Relaxed structures: Fm-3m LiCl(100) on P21/c TaON(100)

2 cells of LiCl(100) on 1 of TaON(100), with [010] along [010]; the film is strained by +1.8% and −1.0% in the plane and +0.0% along its normal. The learned potential PET-MAD placed the film on the substrate, for up to three pairs of terminations. DFT then relaxed up to 6 Å on each side of the interface, with the rest of the substrate held and the rest of the film rigid, and the same atoms of each slab alone.

The interface (16 Cl, 16 Li, 16 N, 16 O and 16 Ta atoms), relaxed in r2SCAN+rVV10:
80
Lattice="5.0313 0 0 0 5.1739 0 0 0 51.84" pbc="T T F"
O 1.169 0.209 6.756
O 1.349 2.797 6.756
Ta 2.158 1.401 7.898
Ta 0.357 3.987 7.901
N 3.767 0.172 8.489
N 3.779 2.757 8.491
N 1.295 0.059 9.243
N 1.22 2.645 9.244
Ta 4.754 1.399 9.858
Ta 2.793 3.986 9.856
O 3.395 2.288 10.984
O 4.152 4.875 10.983
O 0.858 1.373 11.637
O 1.659 3.96 11.635
Ta 2.291 2.242 12.74
Ta 0.225 4.829 12.74
N 3.742 0.995 13.472
N 3.805 3.582 13.472
N 1.29 0.886 14.031
N 1.226 3.473 14.031
Ta 4.807 2.226 14.762
Ta 2.74 4.813 14.762
O 4.168 0.496 15.886
O 3.379 3.083 15.886
O 0.864 2.208 16.504
O 1.652 4.795 16.504
Ta 0.225 0.478 17.628
Ta 2.291 3.065 17.628
N 3.742 1.818 18.36
N 3.805 4.405 18.36
N 1.29 1.709 18.919
N 1.226 4.296 18.919
Ta 2.74 0.463 19.65
Ta 4.807 3.049 19.65
O 4.175 1.317 20.764
O 3.372 3.904 20.764
O 1.639 0.436 21.401
O 0.876 3.022 21.401
Ta 0.252 1.301 22.521
Ta 2.264 3.888 22.521
N 3.791 0.064 23.16
N 3.756 2.651 23.16
N 1.332 2.534 23.859
N 1.184 5.121 23.859
Ta 2.836 1.276 24.503
Ta 4.711 3.863 24.503
O 4.251 2.136 25.509
O 3.297 4.723 25.509
Cl 2.225 1.729 27.306
Li 4.851 1.717 27.281
Cl 0.29 4.316 27.307
Li 2.697 4.304 27.281
Li 2.462 1.69 29.867
Cl 4.977 1.7 29.856
Li 0.056 4.277 29.867
Cl 2.572 4.287 29.856
Li 0.001 1.695 32.39
Cl 2.517 1.695 32.39
Cl 0.001 4.282 32.39
Li 2.517 4.282 32.39
Cl 0.001 1.695 34.931
Li 2.517 1.695 34.931
Li 0.001 4.282 34.931
Cl 2.517 4.282 34.931
Li 0.001 1.695 37.472
Cl 2.517 1.695 37.472
Cl 0.001 4.282 37.472
Li 2.517 4.282 37.472
Cl 0.001 1.695 40.013
Li 2.517 1.695 40.013
Li 0.001 4.282 40.013
Cl 2.517 4.282 40.013
Cl 2.516 1.693 42.526
Cl 0.001 4.28 42.526
Li 0.009 1.703 42.592
Li 2.525 4.29 42.592
Li 2.519 1.7 44.952
Li 0.003 4.287 44.952
Cl 0.003 1.694 45.128
Cl 2.519 4.281 45.128

The strained slab of Fm-3m LiCl(100) alone (16 Cl and 16 Li atoms), relaxed in r2SCAN+rVV10:
32
Lattice="5.0313 0 0 0 5.1739 0 0 0 32" pbc="T T F"
Cl 2.522 1.671 7.076
Cl 0.005 4.258 7.076
Li 5.028 1.682 7.265
Li 2.525 4.274 7.261
Li 2.522 1.675 9.598
Li 0.006 4.264 9.597
Cl 0.008 1.673 9.674
Cl 2.519 4.261 9.674
Li 0.005 1.674 12.187
Cl 2.521 1.674 12.187
Cl 0.005 4.261 12.187
Li 2.521 4.261 12.187
Cl 0.005 1.674 14.728
Li 2.521 1.674 14.728
Li 0.005 4.261 14.728
Cl 2.521 4.261 14.728
Li 0.005 1.674 17.269
Cl 2.521 1.674 17.269
Cl 0.005 4.261 17.269
Li 2.521 4.261 17.269
Cl 0.005 1.674 19.81
Li 2.521 1.674 19.81
Li 0.005 4.261 19.81
Cl 2.521 4.261 19.81
Cl 2.52 1.672 22.323
Cl 0.005 4.259 22.323
Li 0.013 1.682 22.388
Li 2.529 4.269 22.388
Li 2.523 1.679 24.748
Li 0.007 4.266 24.748
Cl 0.007 1.673 24.924
Cl 2.522 4.26 24.924
